Relaxed surfaces of Si9Zr6PGe2 (P-1)

Miller indices refer to the conventional cell with roughly a = 5.2 Å, b = 5.2 Å, c = 22.5 Å, alpha = 93.3°, beta = 86.7°, gamma = 90.5°. A slab's termination, or an adsorbate's site, needn't be the most stable one. Unless it was free, the lattice is the bulk crystal's, which may come from another functional.

A (001) slab (4 Ge, 2 P, 18 Si and 12 Zr atoms), relaxed in r2SCAN:
36
Lattice="5.2321 0 0 0.0498 5.2314 0 0 0 37.388" pbc="T T F"
Ge 4.591 0.658 8.235
Ge 1.998 3.273 8.235
Zr 1.974 0.658 9.741
Zr 4.615 3.273 9.731
Si 4.59 0.657 10.612
Si 1.999 3.274 10.612
Si 3.311 1.982 12.054
Si 0.687 4.566 12.056
Zr 0.69 1.954 12.888
Zr 3.307 4.593 12.888
P 1.982 0.663 15.003
Si 4.591 0.658 15.002
Si 2 3.27 15.002
Si 4.621 3.276 15.007
Zr 3.295 1.964 17.119
Zr 0.713 4.59 17.117
Si 0.673 1.98 17.95
Si 3.338 4.572 17.921
Si 1.994 0.646 19.438
Si 4.611 3.285 19.467
Zr 4.604 0.661 20.269
Zr 2.003 3.267 20.271
P 0.685 1.963 22.385
Si 3.308 1.968 22.386
Si 0.717 4.588 22.386
Si 3.328 4.581 22.381
Zr 1.977 0.672 24.5
Zr 4.642 3.264 24.5
Si 4.589 0.644 25.334
Si 2.03 3.291 25.332
Si 3.309 1.968 26.776
Si 0.718 4.583 26.776
Zr 0.693 1.967 27.647
Zr 3.334 4.584 27.657
Ge 3.309 1.968 29.153
Ge 0.719 4.584 29.153

A (001) slab with H added as an adsorbate (8 Ge, 1 H, 4 P, 36 Si and 24 Zr atoms), relaxed in r2SCAN with the first 36 atoms held:
73
Lattice="-5.1823 5.2314 0 -5.2819 -5.2314 0 0 0 37.388" pbc="T T F"
Ge -5.923 -4.573 6.985
Ge -8.516 -1.958 6.985
Ge -3.284 -1.958 6.985
Ge -5.874 0.658 6.985
Zr -5.899 -1.958 8.481
Zr -8.49 0.658 8.491
Zr -3.258 0.658 8.491
Zr -5.849 3.273 8.481
Si -5.924 -4.574 9.362
Si -8.515 -1.957 9.362
Si -3.283 -1.957 9.362
Si -5.874 0.657 9.362
Si -7.204 -3.25 10.804
Si -4.595 -0.666 10.806
Si -7.154 1.982 10.804
Si -4.545 4.566 10.806
Zr -4.592 -3.278 11.638
Zr -7.207 -0.638 11.638
Zr -1.975 -0.638 11.638
Zr -4.542 1.954 11.638
Si -5.923 -4.573 13.752
Si -8.514 -1.962 13.752
Si -5.893 -1.955 13.757
Si -3.282 -1.962 13.752
P -8.483 0.663 13.753
Si -5.873 0.658 13.752
P -3.251 0.663 13.753
Si -5.844 3.276 13.757
Zr -7.219 -3.267 15.869
Zr -9.801 -0.641 15.867
Zr -4.568 -0.641 15.867
Zr -7.17 1.964 15.869
Si -4.609 -3.252 16.7
Si -7.176 -0.66 16.671
Si -1.944 -0.66 16.671
Si -4.559 1.98 16.7
Si -5.905 -1.944 18.215
Si -8.471 0.646 18.192
Si -3.238 0.646 18.192
Si -5.854 3.287 18.216
Zr -5.909 -4.566 19.028
Zr -8.515 -1.964 19.033
Zr -3.282 -1.963 19.027
Zr -5.86 0.664 19.029
P -4.595 -3.263 21.144
Si -7.186 -0.647 21.147
Si -1.955 -0.648 21.144
Si -7.156 1.971 21.149
P -4.554 1.964 21.143
Si -7.208 -3.264 21.153
Si -9.802 -0.645 21.152
Si -4.568 -0.645 21.151
Zr -5.872 -1.971 23.267
Zr -8.482 0.679 23.262
Zr -3.257 0.678 23.257
Zr -5.839 3.261 23.256
Si -8.489 -1.932 24.084
Si -3.277 -1.924 24.143
Si -5.862 0.63 24.127
Si -0.645 0.64 24.083
Si -7.202 -3.261 25.529
Si -9.803 -0.648 25.549
Si -7.156 1.968 25.542
Si -4.565 -0.645 25.679
Zr -4.54 1.997 26.315
Zr -4.587 -3.286 26.424
Zr -7.185 -0.645 26.476
Zr -1.956 -0.64 26.475
Ge -9.794 -0.674 27.938
Ge -7.086 1.984 27.912
Ge -1.996 1.981 27.905
Ge -4.577 -0.922 28.112
H -4.606 -2.698 28.304

A (001) slab with H added as an adsorbate (8 Ge, 1 H, 4 P, 36 Si and 24 Zr atoms), relaxed in r2SCAN with the first 36 atoms held:
73
Lattice="-5.1823 5.2314 0 -5.2819 -5.2314 0 0 0 37.388" pbc="T T F"
Ge -5.923 -4.573 6.985
Ge -8.516 -1.958 6.985
Ge -3.284 -1.958 6.985
Ge -5.874 0.658 6.985
Zr -5.899 -1.958 8.481
Zr -8.49 0.658 8.491
Zr -3.258 0.658 8.491
Zr -5.849 3.273 8.481
Si -5.924 -4.574 9.362
Si -8.515 -1.957 9.362
Si -3.283 -1.957 9.362
Si -5.874 0.657 9.362
Si -7.204 -3.25 10.804
Si -4.595 -0.666 10.806
Si -7.154 1.982 10.804
Si -4.545 4.566 10.806
Zr -4.592 -3.278 11.638
Zr -7.207 -0.638 11.638
Zr -1.975 -0.638 11.638
Zr -4.542 1.954 11.638
Si -5.923 -4.573 13.752
Si -8.514 -1.962 13.752
Si -5.893 -1.955 13.757
Si -3.282 -1.962 13.752
P -8.483 0.663 13.753
Si -5.873 0.658 13.752
P -3.251 0.663 13.753
Si -5.844 3.276 13.757
Zr -7.219 -3.267 15.869
Zr -9.801 -0.641 15.867
Zr -4.568 -0.641 15.867
Zr -7.17 1.964 15.869
Si -4.609 -3.252 16.7
Si -7.176 -0.66 16.671
Si -1.944 -0.66 16.671
Si -4.559 1.98 16.7
Si -5.905 -1.944 18.216
Si -8.471 0.646 18.191
Si -3.239 0.646 18.191
Si -5.854 3.287 18.215
Zr -5.91 -4.567 19.028
Zr -8.514 -1.964 19.032
Zr -3.281 -1.963 19.029
Zr -5.86 0.665 19.03
P -4.6 -3.265 21.143
Si -7.188 -0.648 21.146
Si -1.956 -0.649 21.145
P -4.551 1.966 21.143
Si -7.209 -3.264 21.152
Si -9.802 -0.646 21.152
Si -4.567 -0.644 21.152
Si -7.157 1.97 21.152
Zr -5.877 -1.965 23.263
Zr -8.491 0.674 23.262
Zr -3.259 0.673 23.261
Zr -5.828 3.267 23.261
Si -8.49 -1.939 24.107
Si -3.26 -1.941 24.111
Si -5.879 0.647 24.108
Si -0.645 0.649 24.11
Si -7.207 -3.261 25.568
Si -9.8 -0.643 25.568
Si -4.569 -0.648 25.57
Si -7.162 1.97 25.57
Zr -4.544 1.97 26.343
Zr -4.594 -3.262 26.47
Zr -7.184 -0.646 26.488
Zr -1.952 -0.646 26.477
Ge -7.212 -3.267 27.954
Ge -9.806 -0.649 27.953
Ge -4.562 -0.647 27.955
Ge -7.161 1.976 27.955
H -4.589 -3.253 28.362

A (001) slab with S added as an adsorbate (8 Ge, 4 P, 1 S, 36 Si and 24 Zr atoms), relaxed in r2SCAN with the first 36 atoms held:
73
Lattice="-5.1823 5.2314 0 -5.2819 -5.2314 0 0 0 37.388" pbc="T T F"
Ge -5.923 -4.573 6.985
Ge -8.516 -1.958 6.985
Ge -3.284 -1.958 6.985
Ge -5.874 0.658 6.985
Zr -5.899 -1.958 8.481
Zr -8.49 0.658 8.491
Zr -3.258 0.658 8.491
Zr -5.849 3.273 8.481
Si -5.924 -4.574 9.362
Si -8.515 -1.957 9.362
Si -3.283 -1.957 9.362
Si -5.874 0.657 9.362
Si -7.204 -3.25 10.804
Si -4.595 -0.666 10.806
Si -7.154 1.982 10.804
Si -4.545 4.566 10.806
Zr -4.592 -3.278 11.638
Zr -7.207 -0.638 11.638
Zr -1.975 -0.638 11.638
Zr -4.542 1.954 11.638
Si -5.923 -4.573 13.752
Si -8.514 -1.962 13.752
Si -5.893 -1.955 13.757
Si -3.282 -1.962 13.752
P -8.483 0.663 13.753
Si -5.873 0.658 13.752
P -3.251 0.663 13.753
Si -5.844 3.276 13.757
Zr -7.219 -3.267 15.869
Zr -9.801 -0.641 15.867
Zr -4.568 -0.641 15.867
Zr -7.17 1.964 15.869
Si -4.609 -3.252 16.7
Si -7.176 -0.66 16.671
Si -1.944 -0.66 16.671
Si -4.559 1.98 16.7
Si -5.904 -1.945 18.216
Si -8.471 0.646 18.193
Si -3.239 0.646 18.191
Si -5.855 3.287 18.217
Zr -5.914 -4.569 19.029
Zr -3.279 -1.959 19.03
Zr -5.857 0.667 19.027
Zr -3.234 3.264 19.028
P -4.6 -3.264 21.14
Si -9.807 -0.653 21.149
Si -7.192 -0.644 21.135
Si -7.152 1.973 21.149
Si -7.203 -3.259 21.152
Si -4.573 -0.652 21.152
Si -1.957 -0.648 21.158
P -4.556 1.973 21.159
Zr -5.881 -1.964 23.241
Zr -8.498 0.678 23.223
Zr -3.263 0.675 23.294
Zr -5.83 3.267 23.287
Si -5.919 -4.563 24.114
Si -3.282 -1.95 24.114
Si -8.476 -1.924 24.114
Si -5.896 0.631 24.115
Si -9.763 -0.603 25.557
Si -4.552 -0.624 25.62
Si -7.206 1.93 25.557
Si -1.952 1.952 25.619
Zr -1.908 -0.692 26.367
Zr -4.595 2.02 26.359
Zr -4.632 -3.225 26.472
Zr -7.154 -0.679 26.467
Ge -7.137 1.998 27.944
Ge -4.549 4.562 27.944
Ge -4.168 -0.248 28.115
Ge -2.33 1.572 28.114
S -5.89 -1.956 28.471

A (001) slab with S added as an adsorbate (8 Ge, 4 P, 1 S, 36 Si and 24 Zr atoms), relaxed in r2SCAN with the first 36 atoms held:
73
Lattice="-5.1823 5.2314 0 -5.2819 -5.2314 0 0 0 37.388" pbc="T T F"
Ge -5.923 -4.573 6.985
Ge -8.516 -1.958 6.985
Ge -3.284 -1.958 6.985
Ge -5.874 0.658 6.985
Zr -5.899 -1.958 8.481
Zr -8.49 0.658 8.491
Zr -3.258 0.658 8.491
Zr -5.849 3.273 8.481
Si -5.924 -4.574 9.362
Si -8.515 -1.957 9.362
Si -3.283 -1.957 9.362
Si -5.874 0.657 9.362
Si -7.204 -3.25 10.804
Si -4.595 -0.666 10.806
Si -7.154 1.982 10.804
Si -4.545 4.566 10.806
Zr -4.592 -3.278 11.638
Zr -7.207 -0.638 11.638
Zr -1.975 -0.638 11.638
Zr -4.542 1.954 11.638
Si -5.923 -4.573 13.752
Si -8.514 -1.962 13.752
Si -5.893 -1.955 13.757
Si -3.282 -1.962 13.752
P -8.483 0.663 13.753
Si -5.873 0.658 13.752
P -3.251 0.663 13.753
Si -5.844 3.276 13.757
Zr -7.219 -3.267 15.869
Zr -9.801 -0.641 15.867
Zr -4.568 -0.641 15.867
Zr -7.17 1.964 15.869
Si -4.609 -3.252 16.7
Si -7.176 -0.66 16.671
Si -1.944 -0.66 16.671
Si -4.559 1.98 16.7
Si -5.905 -1.945 18.216
Si -8.472 0.645 18.191
Si -3.239 0.646 18.191
Si -5.855 3.287 18.216
Zr -5.912 -4.568 19.019
Zr -8.514 -1.963 19.025
Zr -3.282 -1.964 19.032
Zr -5.86 0.665 19.029
Si -7.197 -3.259 21.149
P -4.616 -3.279 21.147
Si -9.796 -0.636 21.149
Si -7.191 -0.649 21.141
Si -1.955 -0.645 21.144
P -4.553 1.966 21.145
Si -4.563 -0.636 21.153
Si -7.146 1.975 21.153
Zr -5.874 -1.965 23.257
Zr -8.492 0.678 23.256
Zr -3.248 0.687 23.254
Zr -5.816 3.279 23.255
Si -3.251 -1.931 24.036
Si -5.874 0.654 24.073
Si -5.926 -4.579 24.182
Si -8.484 -1.932 24.155
Si -4.538 -0.662 25.517
Si -7.177 2.002 25.517
Si -7.226 -3.23 25.664
Si -9.772 -0.661 25.663
Zr -4.592 -3.259 26.446
Zr -7.127 -0.587 26.395
Zr -1.942 -0.634 26.447
Zr -4.584 1.931 26.381
Ge -4.56 -0.637 27.906
Ge -7.153 1.981 27.906
Ge -7.626 -2.825 28.196
Ge -9.37 -1.059 28.194
S -5.904 -4.557 28.389

A (001) slab (8 Ge, 4 P, 36 Si and 24 Zr atoms), relaxed in r2SCAN with the first 36 atoms held:
72
Lattice="-5.1823 5.2314 0 -5.2819 -5.2314 0 0 0 37.388" pbc="T T F"
Ge -5.923 -4.573 6.985
Ge -8.516 -1.958 6.985
Ge -3.284 -1.958 6.985
Ge -5.874 0.658 6.985
Zr -5.899 -1.958 8.481
Zr -8.49 0.658 8.491
Zr -3.258 0.658 8.491
Zr -5.849 3.273 8.481
Si -5.924 -4.574 9.362
Si -8.515 -1.957 9.362
Si -3.283 -1.957 9.362
Si -5.874 0.657 9.362
Si -7.204 -3.25 10.804
Si -4.595 -0.666 10.806
Si -7.154 1.982 10.804
Si -4.545 4.566 10.806
Zr -4.592 -3.278 11.638
Zr -7.207 -0.638 11.638
Zr -1.975 -0.638 11.638
Zr -4.542 1.954 11.638
Si -5.923 -4.573 13.752
Si -8.514 -1.962 13.752
Si -5.893 -1.955 13.757
Si -3.282 -1.962 13.752
P -8.483 0.663 13.753
Si -5.873 0.658 13.752
P -3.251 0.663 13.753
Si -5.844 3.276 13.757
Zr -7.219 -3.267 15.869
Zr -9.801 -0.641 15.867
Zr -4.568 -0.641 15.867
Zr -7.17 1.964 15.869
Si -4.609 -3.252 16.7
Si -7.176 -0.66 16.671
Si -1.944 -0.66 16.671
Si -4.559 1.98 16.7
Si -5.904 -1.944 18.216
Si -8.471 0.647 18.192
Si -3.238 0.647 18.192
Si -5.854 3.287 18.216
Zr -5.912 -4.568 19.031
Zr -8.511 -1.961 19.032
Zr -3.279 -1.96 19.032
Zr -5.862 0.663 19.03
P -4.604 -3.26 21.144
Si -7.19 -0.645 21.14
Si -1.957 -0.645 21.141
P -4.554 1.972 21.144
Si -7.204 -3.26 21.151
Si -9.801 -0.646 21.151
Si -4.569 -0.645 21.151
Si -7.153 1.972 21.151
Zr -5.877 -1.962 23.262
Zr -8.493 0.679 23.258
Zr -3.261 0.679 23.259
Zr -5.827 3.269 23.262
Si -8.489 -1.932 24.093
Si -3.257 -1.932 24.093
Si -5.882 0.649 24.094
Si -0.65 0.65 24.094
Si -7.21 -3.257 25.541
Si -9.801 -0.641 25.54
Si -4.569 -0.641 25.541
Si -7.161 1.975 25.54
Zr -4.594 -3.256 26.422
Zr -7.185 -0.641 26.425
Zr -1.953 -0.641 26.425
Zr -4.545 1.975 26.421
Ge -7.211 -3.258 27.915
Ge -9.8 -0.639 27.914
Ge -4.567 -0.639 27.915
Ge -7.161 1.974 27.914
